Relaxed structures: Fm-3m PbS(100) on Ima2 Sr2In2O5(100)

2 cells of PbS(100) on 1 of Sr2In2O5(100), with [010] along [001]; the film is strained by +1.9% and −2.1% in the plane and +0.3% along its normal. The learned potential PET-MAD placed the film on the substrate, for up to three pairs of terminations. DFT then relaxed up to 6 Å on each side of the interface, with the rest of the substrate held and the rest of the film rigid, and the same atoms of each slab alone.

The interface (12 In, 30 O, 16 Pb, 16 S and 12 Sr atoms), relaxed in r2SCAN+rVV10:
86
Lattice="5.8194 0 0 0 6.0588 0 0 0 60.48" pbc="T T F"
O 2.901 3.75 6.715
In 2.843 5.621 7.05
O 2.644 0.558 8.733
O 5.486 2.569 8.925
Sr 3.045 2.961 9.109
Sr 0.003 0.275 9.405
O 1.442 4.578 10.736
O 4.338 4.659 10.748
In 5.775 3.071 10.937
In 2.863 0.038 11.08
O 1.397 1.531 11.285
O 4.327 1.492 11.366
Sr 2.935 3.174 12.701
Sr 0.026 5.915 12.701
O 5.522 3.508 13.195
O 2.612 5.58 13.195
In 3.099 0.377 14.967
O 5.189 0.711 14.967
O 2.279 2.318 14.967
In 0.189 2.652 14.967
O 5.522 3.508 16.738
O 2.612 5.58 16.738
Sr 2.935 3.174 17.232
Sr 0.026 5.915 17.232
O 4.338 1.479 18.663
O 1.429 1.55 18.663
In 2.86 0 18.93
In 5.77 3.029 18.93
O 1.429 4.509 19.197
O 4.338 4.579 19.197
Sr 0.026 0.144 20.628
Sr 2.935 2.885 20.628
O 2.612 0.479 21.122
O 5.522 2.551 21.122
In 0.189 3.407 22.893
O 2.279 3.741 22.893
O 5.189 5.347 22.893
In 3.099 5.682 22.893
O 2.612 0.479 24.665
O 5.522 2.551 24.665
Sr 0.079 0.165 25.085
Sr 2.932 2.897 25.18
O 4.422 4.691 26.457
O 1.474 4.458 26.696
In 2.871 6.053 26.842
In 5.706 3.038 26.867
O 1.317 1.45 27.101
O 4.177 1.628 27.157
Sr 5.73 5.906 28.403
Sr 2.614 3.085 28.681
O 5.751 3.492 29.06
O 3.13 5.537 29.056
In 3.439 0.238 30.896
O 3.069 2.313 31.066
S 0.173 0.658 31.187
Pb 5.239 3.285 31.156
Pb 1.85 1.874 33.092
S 2.887 5.47 33.105
Pb 3.771 0.161 35.902
S 0.832 0.295 35.993
S 3.736 3.328 35.982
Pb 0.792 3.499 36.051
Pb 0.822 0.312 38.854
S 3.732 0.312 38.854
S 0.822 3.342 38.854
Pb 3.732 3.342 38.854
S 0.822 0.312 41.834
Pb 3.732 0.312 41.834
Pb 0.822 3.342 41.834
S 3.732 3.342 41.834
Pb 0.822 0.312 44.814
S 3.732 0.312 44.814
S 0.822 3.342 44.814
Pb 3.732 3.342 44.814
S 0.822 0.312 47.794
Pb 3.732 0.312 47.794
Pb 0.822 3.342 47.794
S 3.732 3.342 47.794
Pb 0.826 0.309 50.902
S 3.737 0.298 50.946
S 0.828 3.327 50.946
Pb 3.735 3.338 50.902
S 0.827 0.287 53.677
Pb 3.732 0.317 53.723
Pb 0.822 3.347 53.723
S 3.737 3.316 53.677

The strained slab of Fm-3m PbS(100) alone (16 Pb and 16 S atoms), relaxed in r2SCAN+rVV10:
32
Lattice="5.8194 0 0 0 6.0588 0 0 0 34.56" pbc="T T F"
Pb 0.824 0.341 6.905
S 3.733 0.35 6.937
S 0.826 3.24 6.936
Pb 3.732 3.264 6.907
S 0.824 0.26 9.689
Pb 3.733 0.281 9.726
Pb 0.826 3.322 9.726
S 3.736 3.334 9.689
Pb 0.819 0.291 12.811
S 3.729 0.291 12.811
S 0.819 3.32 12.811
Pb 3.729 3.32 12.811
S 0.819 0.291 15.791
Pb 3.729 0.291 15.791
Pb 0.819 3.32 15.791
S 3.729 3.32 15.791
Pb 0.819 0.291 18.771
S 3.729 0.291 18.771
S 0.819 3.32 18.771
Pb 3.729 3.32 18.771
S 0.819 0.291 21.751
Pb 3.729 0.291 21.751
Pb 0.819 3.32 21.751
S 3.729 3.32 21.751
Pb 0.822 0.287 24.859
S 3.734 0.276 24.904
S 0.825 3.305 24.904
Pb 3.732 3.317 24.859
S 0.824 0.265 27.634
S 3.734 3.294 27.634
Pb 3.728 0.296 27.681
Pb 0.819 3.325 27.681
